Relaxed structures from a DFT study of interstitial H at the Σ5 (210)[001] symmetric tilt grain boundary in CsCl-type RuAl

They can include metastable forms and reference structures, such as a clean host or a free molecule. Learned potentials proposed many of the starting structures, and made any amorphous part.

A periodic cell (Al102HRu102), relaxed in r2SCAN with the first 36 atoms held:
205
Lattice="8.9491 0 0 0 13.3405 0 0 0 23.1187" pbc="T T T"
Al 1.492 8.792 0.239
Al 4.475 8.792 0.239
Al 7.458 8.792 0.239
Ru 0 10.866 0.193
Ru 2.983 10.866 0.193
Ru 5.966 10.866 0.193
Al 1.492 2.019 0.323
Al 4.475 2.019 0.323
Al 7.458 2.019 0.323
Ru 0 4.009 0.529
Ru 2.983 4.009 0.529
Ru 5.966 4.009 0.529
Al 1.492 5.805 1.626
Al 4.475 5.805 1.626
Al 7.458 5.805 1.626
Al 1.492 12.457 1.63
Al 4.475 12.457 1.63
Al 7.458 12.457 1.63
Ru 0 7.885 1.984
Ru 2.983 7.885 1.984
Ru 5.966 7.885 1.984
Al 1.492 3.628 21.249
Al 4.475 3.628 21.249
Al 7.458 3.628 21.249
Ru 0 8.159 21.508
Ru 2.983 8.159 21.508
Ru 5.966 8.159 21.508
Ru 0 1.497 21.608
Ru 2.983 1.497 21.608
Ru 5.966 1.497 21.608
Al 1.492 12.789 22.153
Al 4.475 12.789 22.153
Al 7.458 12.789 22.153
Ru 1.492 6.187 22.344
Ru 4.475 6.187 22.344
Ru 7.458 6.187 22.344
Ru 0 1.166 2.05
Ru 2.983 1.167 2.051
Ru 5.966 1.167 2.051
Al 1.492 3.218 2.713
Al 4.475 3.218 2.713
Al 7.458 3.219 2.713
Al 1.491 9.86 2.737
Al 4.475 9.858 2.74
Al 7.458 9.86 2.737
Ru 0.001 5.167 3.466
Ru 2.984 5.166 3.465
Ru 5.966 5.166 3.465
Ru 0 11.796 3.461
Ru 2.983 11.796 3.461
Ru 5.967 11.796 3.461
Al 1.491 0.492 4.093
Al 4.475 0.492 4.093
Al 7.458 0.492 4.093
Al 1.49 7.202 4.058
Al 4.475 7.201 4.059
Al 7.459 7.202 4.058
Ru 0 2.489 4.705
Ru 2.984 2.488 4.705
Ru 5.966 2.488 4.704
Ru 0 9.169 4.724
Ru 2.98 9.168 4.724
Ru 5.97 9.168 4.724
Al 1.49 4.458 5.448
Al 4.475 4.458 5.448
Al 7.46 4.459 5.448
Al 1.492 11.109 5.519
Al 4.475 11.11 5.512
Al 7.458 11.109 5.519
Ru 0 6.507 6.053
Ru 2.978 6.504 6.051
Ru 5.971 6.504 6.051
Ru 0.001 13.132 6.075
Ru 2.983 13.132 6.074
Ru 5.967 13.132 6.074
Al 1.491 1.815 6.697
Al 4.475 1.816 6.7
Al 7.459 1.815 6.697
Al 1.485 8.494 6.714
Al 4.475 8.489 6.694
Al 7.464 8.494 6.714
Ru 0 3.793 7.436
Ru 2.979 3.791 7.434
Ru 5.97 3.792 7.434
Ru 0 10.404 7.545
Ru 2.992 10.397 7.542
Ru 5.958 10.397 7.542
Al 1.484 5.821 7.972
Al 4.475 5.814 7.951
Al 7.466 5.822 7.972
Al 1.493 12.475 8.034
Al 4.475 12.482 8.034
Al 7.457 12.474 8.034
Ru 0 1.156 8.722
Ru 2.979 1.16 8.722
Ru 5.971 1.16 8.722
Ru 0 7.776 8.832
Ru 2.997 7.779 8.798
Ru 5.952 7.779 8.799
Al 1.479 3.077 9.458
Al 4.475 3.059 9.45
Al 7.471 3.077 9.458
Al 1.522 9.727 9.651
Al 4.475 9.709 9.691
Al 7.427 9.727 9.651
Ru 2.998 5.152 9.929
Ru 5.953 5.151 9.929
Ru 0.001 5.179 9.963
Ru 0 11.828 10.05
Ru 2.986 11.842 10.045
Ru 5.964 11.842 10.045
Al 1.488 0.543 10.594
Al 4.475 0.548 10.591
Al 7.462 0.543 10.594
H 0 8.073 10.744
Ru 1.616 7.112 10.828
Ru 4.474 7.127 10.784
Ru 7.333 7.112 10.828
Ru 0 2.468 11.749
Ru 2.982 2.463 11.745
Ru 5.966 2.464 11.745
Al 1.497 4.536 11.796
Al 4.475 4.531 11.797
Al 7.453 4.537 11.796
Al 1.499 11.322 11.882
Al 4.474 11.337 11.885
Al 7.45 11.322 11.882
Ru -0.001 9.341 12.118
Ru 2.995 9.347 12.099
Ru 5.954 9.347 12.099
Al 1.49 0.882 13.191
Al 4.474 0.885 13.19
Al 7.458 0.882 13.191
Al 1.503 7.548 13.209
Al 4.475 7.545 13.189
Al 7.446 7.548 13.208
Ru 0 5.455 13.543
Ru 2.981 5.465 13.534
Ru 5.969 5.465 13.534
Ru 0 12.169 13.608
Ru 2.982 12.178 13.616
Ru 5.966 12.178 13.616
Al 1.493 3.482 14.298
Al 4.475 3.485 14.3
Al 7.457 3.482 14.298
Al 1.496 10.127 14.281
Al 4.475 10.13 14.279
Al 7.453 10.127 14.281
Ru 0 1.544 15.024
Ru 2.983 1.545 15.024
Ru 5.966 1.545 15.024
Ru 0 8.177 15.034
Ru 2.989 8.179 15.039
Ru 5.961 8.179 15.039
Al 1.491 6.14 15.619
Al 4.475 6.137 15.615
Al 7.459 6.14 15.619
Al 1.49 12.848 15.656
Al 4.475 12.85 15.658
Al 7.459 12.848 15.656
Ru 0.001 4.172 16.282
Ru 2.983 4.174 16.281
Ru 5.967 4.173 16.281
Ru 0 10.853 16.271
Ru 2.983 10.853 16.271
Ru 5.966 10.853 16.271
Al 1.491 8.883 17.016
Al 4.475 8.886 17.021
Al 7.459 8.883 17.016
Al 1.492 2.232 17.083
Al 4.475 2.232 17.082
Al 7.458 2.232 17.083
Ru 0 0.209 17.639
Ru 2.982 0.208 17.639
Ru 5.967 0.208 17.639
Ru 0.001 6.835 17.616
Ru 2.984 6.834 17.613
Ru 5.966 6.834 17.613
Al 1.492 4.845 18.262
Al 4.475 4.845 18.262
Al 7.458 4.845 18.262
Al 1.491 11.524 18.262
Al 4.475 11.524 18.262
Al 7.458 11.524 18.262
Ru 0 9.545 19.003
Ru 2.983 9.546 19.003
Ru 5.968 9.546 19.003
Ru 0.001 2.943 19.113
Ru 2.984 2.942 19.113
Ru 5.966 2.942 19.113
Al 1.492 7.518 19.528
Al 4.475 7.519 19.527
Al 7.457 7.518 19.528
Al 1.492 0.86 19.598
Al 4.475 0.86 19.597
Al 7.458 0.86 19.598
Ru 0 12.174 20.286
Ru 2.983 12.174 20.286
Ru 5.967 12.174 20.286
Ru 0 5.552 20.364
Ru 2.983 5.553 20.364
Ru 5.966 5.553 20.364
Al 1.492 10.258 21.024
Al 4.475 10.258 21.024
Al 7.458 10.258 21.024

A periodic cell (Al102HRu102), relaxed in r2SCAN with the first 36 atoms held:
205
Lattice="8.9491 0 0 0 13.3405 0 0 0 23.1187" pbc="T T T"
Al 1.492 8.792 0.239
Al 4.475 8.792 0.239
Al 7.458 8.792 0.239
Ru 0 10.866 0.193
Ru 2.983 10.866 0.193
Ru 5.966 10.866 0.193
Al 1.492 2.019 0.323
Al 4.475 2.019 0.323
Al 7.458 2.019 0.323
Ru 0 4.009 0.529
Ru 2.983 4.009 0.529
Ru 5.966 4.009 0.529
Al 1.492 5.805 1.626
Al 4.475 5.805 1.626
Al 7.458 5.805 1.626
Al 1.492 12.457 1.63
Al 4.475 12.457 1.63
Al 7.458 12.457 1.63
Ru 0 7.885 1.984
Ru 2.983 7.885 1.984
Ru 5.966 7.885 1.984
Al 1.492 3.628 21.249
Al 4.475 3.628 21.249
Al 7.458 3.628 21.249
Ru 0 8.159 21.508
Ru 2.983 8.159 21.508
Ru 5.966 8.159 21.508
Ru 0 1.497 21.608
Ru 2.983 1.497 21.608
Ru 5.966 1.497 21.608
Al 1.492 12.789 22.153
Al 4.475 12.789 22.153
Al 7.458 12.789 22.153
Ru 1.492 6.187 22.344
Ru 4.475 6.187 22.344
Ru 7.458 6.187 22.344
Ru 0 1.167 2.051
Ru 2.983 1.166 2.051
Ru 5.966 1.166 2.051
Al 1.492 3.218 2.713
Al 4.475 3.218 2.713
Al 7.458 3.218 2.713
Al 1.492 9.862 2.734
Al 4.475 9.862 2.734
Al 7.458 9.861 2.736
Ru 0 5.166 3.464
Ru 2.983 5.166 3.465
Ru 5.967 5.166 3.464
Ru 0.001 11.797 3.462
Ru 2.983 11.796 3.462
Ru 5.966 11.797 3.462
Al 1.492 0.492 4.093
Al 4.474 0.492 4.093
Al 7.458 0.492 4.093
Al 1.492 7.202 4.055
Al 4.474 7.202 4.055
Al 7.458 7.202 4.057
Ru 0 2.488 4.705
Ru 2.983 2.488 4.705
Ru 5.967 2.488 4.705
Ru 0.003 9.171 4.72
Ru 2.984 9.17 4.72
Ru 5.964 9.171 4.72
Al 1.493 4.457 5.447
Al 4.474 4.457 5.447
Al 7.458 4.457 5.447
Al 1.493 11.109 5.522
Al 4.474 11.109 5.522
Al 7.458 11.109 5.518
Ru 0.003 6.504 6.046
Ru 2.983 6.505 6.046
Ru 5.963 6.504 6.046
Ru 0.001 13.132 6.076
Ru 2.984 13.132 6.076
Ru 5.966 13.132 6.076
Al 1.492 1.817 6.697
Al 4.474 1.817 6.697
Al 7.458 1.817 6.699
Al 1.497 8.494 6.702
Al 4.469 8.494 6.702
Al 7.458 8.493 6.685
Ru 0.002 3.793 7.435
Ru 2.983 3.794 7.437
Ru 5.964 3.793 7.436
Ru 2.983 10.397 7.554
Ru 5.969 10.394 7.55
Ru 8.947 10.394 7.551
Al 1.497 5.822 7.965
Al 4.47 5.822 7.965
Al 7.458 5.816 7.95
Al 1.494 12.477 8.037
Al 4.473 12.477 8.037
Al 7.458 12.481 8.033
Ru 0.003 1.162 8.722
Ru 2.983 1.163 8.722
Ru 5.964 1.162 8.722
Ru 2.983 7.778 8.808
Ru 5.98 7.785 8.78
Ru 8.936 7.785 8.78
Al 1.497 3.081 9.458
Al 4.47 3.081 9.459
Al 7.458 3.068 9.453
Al 1.483 9.708 9.688
Al 4.484 9.708 9.688
Al 7.458 9.708 9.695
Ru 5.976 5.171 9.933
Ru 8.941 5.171 9.933
Ru 2.984 5.177 9.951
Ru 5.969 11.839 10.041
Ru 8.947 11.839 10.041
Ru 2.983 11.835 10.053
Al 1.494 0.548 10.592
Al 4.473 0.548 10.592
Al 7.458 0.548 10.59
Ru 1.406 7.137 10.791
Ru 4.559 7.138 10.791
Ru 7.457 7.151 10.777
H 2.983 7.669 11.561
Ru -0.001 2.468 11.745
Ru 5.966 2.468 11.745
Ru 2.983 2.475 11.752
Al 1.487 4.541 11.795
Al 4.48 4.541 11.795
Al 7.458 4.542 11.796
Al 1.478 11.342 11.886
Al 4.489 11.342 11.886
Al 7.458 11.342 11.886
Ru 2.983 9.379 12.133
Ru 5.976 9.352 12.102
Ru 8.939 9.352 12.102
Al 1.491 0.885 13.191
Al 4.475 0.885 13.191
Al 7.457 0.889 13.19
Al 1.461 7.548 13.204
Al 4.505 7.548 13.204
Al 7.458 7.543 13.187
Ru 0 5.46 13.541
Ru 2.983 5.452 13.546
Ru 5.966 5.46 13.541
Ru 2.983 12.176 13.612
Ru 5.969 12.183 13.622
Ru 8.946 12.183 13.622
Al 1.491 3.481 14.298
Al 4.476 3.481 14.298
Al 7.458 3.485 14.301
Al 1.488 10.13 14.281
Al 4.478 10.13 14.281
Al 7.458 10.132 14.28
Ru -0.001 1.547 15.026
Ru 2.983 1.546 15.024
Ru 5.966 1.547 15.026
Ru 2.983 8.174 15.02
Ru 5.974 8.181 15.039
Ru 8.942 8.181 15.039
Al 1.493 6.143 15.62
Al 4.474 6.143 15.62
Al 7.458 6.139 15.618
Al 1.493 12.851 15.659
Al 4.473 12.851 15.659
Al 7.458 12.852 15.662
Ru 0.002 4.175 16.283
Ru 2.984 4.175 16.283
Ru 5.966 4.175 16.283
Ru 0 10.854 16.272
Ru 2.983 10.854 16.271
Ru 5.966 10.854 16.272
Al 1.495 8.883 17.013
Al 4.471 8.883 17.013
Al 7.458 8.887 17.022
Al 1.492 2.233 17.083
Al 4.474 2.233 17.083
Al 7.458 2.233 17.084
Ru 0.001 0.21 17.641
Ru 2.983 0.21 17.64
Ru 5.965 0.21 17.641
Ru 0.001 6.836 17.614
Ru 2.984 6.836 17.616
Ru 5.967 6.836 17.614
Al 1.493 4.846 18.263
Al 4.475 4.846 18.263
Al 7.458 4.846 18.262
Al 1.492 11.524 18.262
Al 4.474 11.524 18.262
Al 7.458 11.525 18.263
Ru 0.002 9.546 19.003
Ru 2.983 9.546 19.002
Ru 5.965 9.546 19.003
Ru 0.001 2.944 19.113
Ru 2.984 2.944 19.113
Ru 5.967 2.943 19.113
Al 1.492 7.519 19.528
Al 4.475 7.519 19.528
Al 7.458 7.52 19.528
Al 1.492 0.861 19.599
Al 4.474 0.861 19.599
Al 7.458 0.861 19.598
Ru 0.001 12.174 20.287
Ru 2.983 12.174 20.287
Ru 5.966 12.174 20.286
Ru 0 5.553 20.364
Ru 2.983 5.553 20.364
Ru 5.967 5.553 20.364
Al 1.492 10.257 21.024
Al 4.475 10.257 21.023
Al 7.458 10.257 21.023

A periodic cell (Al102HRu102), relaxed in r2SCAN with the first 36 atoms held:
205
Lattice="8.9491 0 0 0 13.3405 0 0 0 23.1187" pbc="T T T"
Al 1.492 8.792 0.239
Al 4.475 8.792 0.239
Al 7.458 8.792 0.239
Ru 0 10.866 0.193
Ru 2.983 10.866 0.193
Ru 5.966 10.866 0.193
Al 1.492 2.019 0.323
Al 4.475 2.019 0.323
Al 7.458 2.019 0.323
Ru 0 4.009 0.529
Ru 2.983 4.009 0.529
Ru 5.966 4.009 0.529
Al 1.492 5.805 1.626
Al 4.475 5.805 1.626
Al 7.458 5.805 1.626
Al 1.492 12.457 1.63
Al 4.475 12.457 1.63
Al 7.458 12.457 1.63
Ru 0 7.885 1.984
Ru 2.983 7.885 1.984
Ru 5.966 7.885 1.984
Al 1.492 3.628 21.249
Al 4.475 3.628 21.249
Al 7.458 3.628 21.249
Ru 0 8.159 21.508
Ru 2.983 8.159 21.508
Ru 5.966 8.159 21.508
Ru 0 1.497 21.608
Ru 2.983 1.497 21.608
Ru 5.966 1.497 21.608
Al 1.492 12.789 22.153
Al 4.475 12.789 22.153
Al 7.458 12.789 22.153
Ru 1.492 6.187 22.344
Ru 4.475 6.187 22.344
Ru 7.458 6.187 22.344
Ru 0 1.167 2.051
Ru 2.983 1.167 2.051
Ru 5.966 1.167 2.051
Al 1.492 3.219 2.712
Al 4.475 3.219 2.713
Al 7.458 3.219 2.713
Al 1.492 9.859 2.738
Al 4.475 9.858 2.739
Al 7.457 9.858 2.74
Ru 0 5.167 3.465
Ru 2.983 5.167 3.465
Ru 5.966 5.167 3.465
Ru 0 11.796 3.459
Ru 2.983 11.796 3.459
Ru 5.966 11.796 3.458
Al 1.492 0.492 4.091
Al 4.475 0.492 4.092
Al 7.458 0.492 4.092
Al 1.492 7.202 4.058
Al 4.474 7.201 4.058
Al 7.458 7.201 4.058
Ru 0 2.489 4.703
Ru 2.983 2.489 4.703
Ru 5.966 2.489 4.704
Ru 0 9.167 4.724
Ru 2.983 9.168 4.724
Ru 5.966 9.165 4.726
Al 1.492 4.459 5.448
Al 4.474 4.459 5.449
Al 7.458 4.459 5.448
Al 1.492 11.111 5.511
Al 4.483 11.111 5.508
Al 7.45 11.111 5.508
Ru 0.001 6.505 6.051
Ru 2.981 6.505 6.051
Ru 5.966 6.505 6.052
Ru 0.001 13.133 6.072
Ru 2.983 13.132 6.072
Ru 5.966 13.135 6.074
Al 1.492 1.815 6.697
Al 4.474 1.817 6.697
Al 7.459 1.816 6.697
Al 1.491 8.496 6.712
Al 4.472 8.487 6.711
Al 7.46 8.487 6.711
Ru 0.001 3.793 7.434
Ru 2.982 3.793 7.435
Ru 5.966 3.793 7.434
Ru 2.999 10.408 7.518
Ru 8.933 10.408 7.518
Ru 5.966 10.394 7.554
Al 1.491 5.822 7.966
Al 4.475 5.822 7.964
Al 7.457 5.822 7.964
Al 1.492 12.472 8.033
Al 4.471 12.481 8.032
Al 7.461 12.481 8.032
Ru 0.001 1.158 8.721
Ru 2.983 1.158 8.721
Ru 5.966 1.158 8.72
Ru 0 7.774 8.824
Ru 2.982 7.773 8.824
Ru 5.966 7.788 8.818
Al 1.492 3.069 9.453
Al 4.478 3.069 9.454
Al 7.455 3.069 9.454
Al 1.492 9.776 9.521
Al 4.465 9.708 9.686
Al 7.467 9.708 9.687
Ru 2.989 5.158 9.94
Ru 5.967 5.167 9.94
Ru 8.944 5.157 9.939
Ru 5.966 11.835 10.034
Ru 2.987 11.836 10.053
Ru 8.945 11.837 10.053
Al 1.492 0.544 10.591
Al 4.476 0.546 10.591
Al 7.456 0.546 10.591
Ru 1.49 7.063 10.826
Ru 4.475 7.121 10.794
Ru 7.456 7.121 10.794
H 1.491 8.829 11.323
Ru 2.984 2.462 11.744
Ru 5.966 2.463 11.745
Ru 8.947 2.461 11.744
Al 1.492 4.519 11.797
Al 4.478 4.535 11.798
Al 7.455 4.535 11.798
Al 1.491 11.342 11.885
Al 4.491 11.342 11.888
Al 7.441 11.342 11.888
Ru 5.966 9.335 12.086
Ru 3.006 9.366 12.127
Ru 8.925 9.365 12.126
Al 1.491 0.881 13.191
Al 4.473 0.884 13.192
Al 7.458 0.884 13.192
Al 1.492 7.522 13.217
Al 4.472 7.537 13.189
Al 7.46 7.538 13.189
Ru 0.002 5.452 13.539
Ru 2.982 5.452 13.539
Ru 5.966 5.457 13.542
Ru 2.986 12.175 13.617
Ru 5.966 12.181 13.63
Ru 8.946 12.176 13.617
Al 1.492 3.48 14.305
Al 4.476 3.481 14.303
Al 7.457 3.481 14.302
Al 1.491 10.13 14.288
Al 4.479 10.127 14.287
Al 7.453 10.127 14.287
Ru 0 1.545 15.026
Ru 2.982 1.545 15.026
Ru 5.965 1.544 15.027
Ru 2.985 8.176 15.035
Ru 5.966 8.173 15.03
Ru 8.947 8.176 15.034
Al 1.492 6.137 15.625
Al 4.474 6.138 15.618
Al 7.459 6.138 15.618
Al 1.491 12.849 15.658
Al 4.471 12.851 15.663
Al 7.46 12.851 15.663
Ru 0 4.171 16.285
Ru 2.984 4.171 16.285
Ru 5.967 4.172 16.286
Ru 0 10.853 16.274
Ru 2.983 10.853 16.275
Ru 5.966 10.853 16.274
Al 1.492 8.881 17.016
Al 4.476 8.882 17.015
Al 7.457 8.882 17.015
Al 1.492 2.231 17.085
Al 4.475 2.231 17.085
Al 7.458 2.23 17.085
Ru 0.001 0.208 17.642
Ru 2.982 0.208 17.642
Ru 5.966 0.208 17.642
Ru -0.001 6.834 17.616
Ru 2.985 6.834 17.616
Ru 5.966 6.834 17.613
Al 1.492 4.845 18.264
Al 4.475 4.845 18.264
Al 7.458 4.845 18.264
Al 1.492 11.523 18.264
Al 4.474 11.523 18.264
Al 7.458 11.523 18.264
Ru 0 9.544 19.003
Ru 2.984 9.544 19.003
Ru 5.966 9.545 19.003
Ru 0 2.942 19.114
Ru 2.983 2.942 19.114
Ru 5.967 2.942 19.114
Al 1.492 7.518 19.528
Al 4.476 7.518 19.528
Al 7.457 7.518 19.528
Al 1.492 0.86 19.6
Al 4.474 0.859 19.599
Al 7.458 0.859 19.599
Ru 0 12.173 20.287
Ru 2.983 12.173 20.287
Ru 5.966 12.173 20.287
Ru 0 5.552 20.365
Ru 2.983 5.552 20.365
Ru 5.966 5.553 20.364
Al 1.492 10.257 21.024
Al 4.475 10.257 21.024
Al 7.458 10.257 21.024

A periodic cell (Al102HRu102), relaxed in r2SCAN with the first 36 atoms held:
205
Lattice="8.9491 0 0 0 13.3405 0 0 0 23.1187" pbc="T T T"
Al 1.492 8.792 0.239
Al 4.475 8.792 0.239
Al 7.458 8.792 0.239
Ru 0 10.866 0.193
Ru 2.983 10.866 0.193
Ru 5.966 10.866 0.193
Al 1.492 2.019 0.323
Al 4.475 2.019 0.323
Al 7.458 2.019 0.323
Ru 0 4.009 0.529
Ru 2.983 4.009 0.529
Ru 5.966 4.009 0.529
Al 1.492 5.805 1.626
Al 4.475 5.805 1.626
Al 7.458 5.805 1.626
Al 1.492 12.457 1.63
Al 4.475 12.457 1.63
Al 7.458 12.457 1.63
Ru 0 7.885 1.984
Ru 2.983 7.885 1.984
Ru 5.966 7.885 1.984
Al 1.492 3.628 21.249
Al 4.475 3.628 21.249
Al 7.458 3.628 21.249
Ru 0 8.159 21.508
Ru 2.983 8.159 21.508
Ru 5.966 8.159 21.508
Ru 0 1.497 21.608
Ru 2.983 1.497 21.608
Ru 5.966 1.497 21.608
Al 1.492 12.789 22.153
Al 4.475 12.789 22.153
Al 7.458 12.789 22.153
Ru 1.492 6.187 22.344
Ru 4.475 6.187 22.344
Ru 7.458 6.187 22.344
Ru 0 1.165 2.05
Ru 2.983 1.165 2.05
Ru 5.966 1.165 2.05
Al 1.491 3.217 2.714
Al 4.475 3.217 2.713
Al 7.459 3.217 2.714
Al 1.491 9.857 2.74
Al 4.475 9.856 2.743
Al 7.458 9.858 2.74
Ru 0 5.166 3.466
Ru 2.983 5.165 3.465
Ru 5.967 5.165 3.465
Ru 0 11.793 3.462
Ru 2.983 11.793 3.462
Ru 5.966 11.793 3.462
Al 1.491 0.49 4.092
Al 4.475 0.489 4.091
Al 7.458 0.49 4.092
Al 1.491 7.198 4.06
Al 4.475 7.198 4.062
Al 7.459 7.198 4.06
Ru 0 2.486 4.706
Ru 2.984 2.486 4.704
Ru 5.966 2.486 4.704
Ru 0.001 9.164 4.728
Ru 2.981 9.164 4.728
Ru 5.97 9.164 4.728
Al 4.475 4.457 5.447
Al 7.459 4.454 5.45
Al 1.49 4.454 5.45
Al 1.491 11.102 5.522
Al 4.475 11.1 5.521
Al 7.459 11.102 5.522
Ru 0 6.499 6.056
Ru 2.978 6.5 6.054
Ru 5.971 6.5 6.055
Ru 0.001 13.127 6.072
Ru 2.984 13.125 6.072
Ru 5.966 13.125 6.072
Al 1.492 1.812 6.695
Al 4.475 1.81 6.696
Al 7.458 1.812 6.695
Al 1.482 8.484 6.717
Al 4.475 8.484 6.7
Al 7.467 8.484 6.717
Ru 0 3.789 7.439
Ru 2.984 3.788 7.434
Ru 5.965 3.788 7.433
Ru 0 10.392 7.554
Ru 2.983 10.384 7.554
Ru 5.966 10.384 7.554
Al 1.482 5.815 7.977
Al 4.475 5.815 7.956
Al 7.467 5.815 7.977
Al 1.491 12.47 8.03
Al 4.475 12.47 8.03
Al 7.459 12.47 8.03
Ru 0 1.149 8.715
Ru 2.981 1.149 8.716
Ru 5.969 1.149 8.716
Ru 0 7.774 8.845
Ru 2.989 7.775 8.806
Ru 5.96 7.775 8.807
Al 1.489 3.065 9.446
Al 4.475 3.056 9.447
Al 7.461 3.065 9.446
Al 1.492 9.693 9.7
Al 4.475 9.699 9.694
Al 7.457 9.693 9.7
Ru 2.995 5.157 9.935
Ru 5.955 5.157 9.935
Ru 0.001 5.152 9.973
Ru 0.001 11.827 10.042
Ru 2.982 11.827 10.039
Ru 5.968 11.827 10.038
Al 1.488 0.533 10.586
Al 4.475 0.526 10.582
Al 7.462 0.533 10.586
Ru 1.571 7.133 10.825
Ru 4.474 7.127 10.792
Ru 7.378 7.133 10.825
H 0 6.265 11.568
Ru 2.99 2.427 11.72
Ru 5.959 2.427 11.72
Ru 0 2.458 11.736
Al 1.542 4.479 11.792
Al 4.475 4.517 11.798
Al 7.408 4.479 11.792
Al 1.493 11.331 11.883
Al 4.475 11.338 11.881
Al 7.456 11.331 11.883
Ru 2.99 9.348 12.086
Ru 5.959 9.348 12.085
Ru 0 9.354 12.089
Al 1.49 0.887 13.188
Al 4.474 0.882 13.191
Al 7.459 0.887 13.188
Al 1.516 7.578 13.204
Al 4.475 7.552 13.189
Al 7.434 7.578 13.205
Ru 0 5.477 13.475
Ru 2.984 5.469 13.533
Ru 5.966 5.469 13.533
Ru 0 12.178 13.613
Ru 2.982 12.181 13.614
Ru 5.966 12.181 13.614
Al 1.487 3.493 14.306
Al 4.475 3.492 14.313
Al 7.463 3.493 14.306
Al 1.493 10.135 14.277
Al 4.475 10.137 14.277
Al 7.456 10.135 14.277
Ru 0 1.549 15.021
Ru 2.982 1.55 15.023
Ru 5.966 1.55 15.023
Ru 0 8.183 15.023
Ru 2.99 8.188 15.04
Ru 5.959 8.188 15.04
Al 1.489 6.148 15.606
Al 4.475 6.144 15.616
Al 7.461 6.148 15.606
Al 1.491 12.854 15.656
Al 4.474 12.854 15.657
Al 7.458 12.853 15.656
Ru 0.001 4.187 16.273
Ru 2.981 4.182 16.282
Ru 5.97 4.182 16.282
Ru 0 10.857 16.27
Ru 2.983 10.858 16.27
Ru 5.966 10.858 16.27
Al 1.489 8.888 17.015
Al 4.475 8.892 17.023
Al 7.461 8.888 17.015
Al 1.49 2.238 17.079
Al 4.475 2.239 17.081
Al 7.459 2.238 17.08
Ru 0 0.214 17.638
Ru 2.983 0.214 17.638
Ru 5.966 0.214 17.638
Ru 0.001 6.84 17.609
Ru 2.982 6.84 17.61
Ru 5.968 6.84 17.61
Al 1.492 4.851 18.261
Al 4.475 4.851 18.261
Al 7.459 4.851 18.261
Al 1.491 11.528 18.261
Al 4.475 11.528 18.261
Al 7.458 11.528 18.261
Ru 0.001 9.549 19.003
Ru 2.982 9.549 19.004
Ru 5.968 9.549 19.003
Ru 0.001 2.947 19.108
Ru 2.983 2.946 19.112
Ru 5.967 2.946 19.112
Al 1.491 7.521 19.526
Al 4.475 7.521 19.525
Al 7.459 7.521 19.526
Al 1.491 0.864 19.597
Al 4.475 0.864 19.597
Al 7.458 0.864 19.597
Ru 0.001 12.176 20.285
Ru 2.983 12.176 20.285
Ru 5.967 12.176 20.285
Ru 0.001 5.554 20.364
Ru 2.983 5.555 20.363
Ru 5.967 5.555 20.363
Al 1.492 10.259 21.025
Al 4.475 10.259 21.024
Al 7.458 10.259 21.025
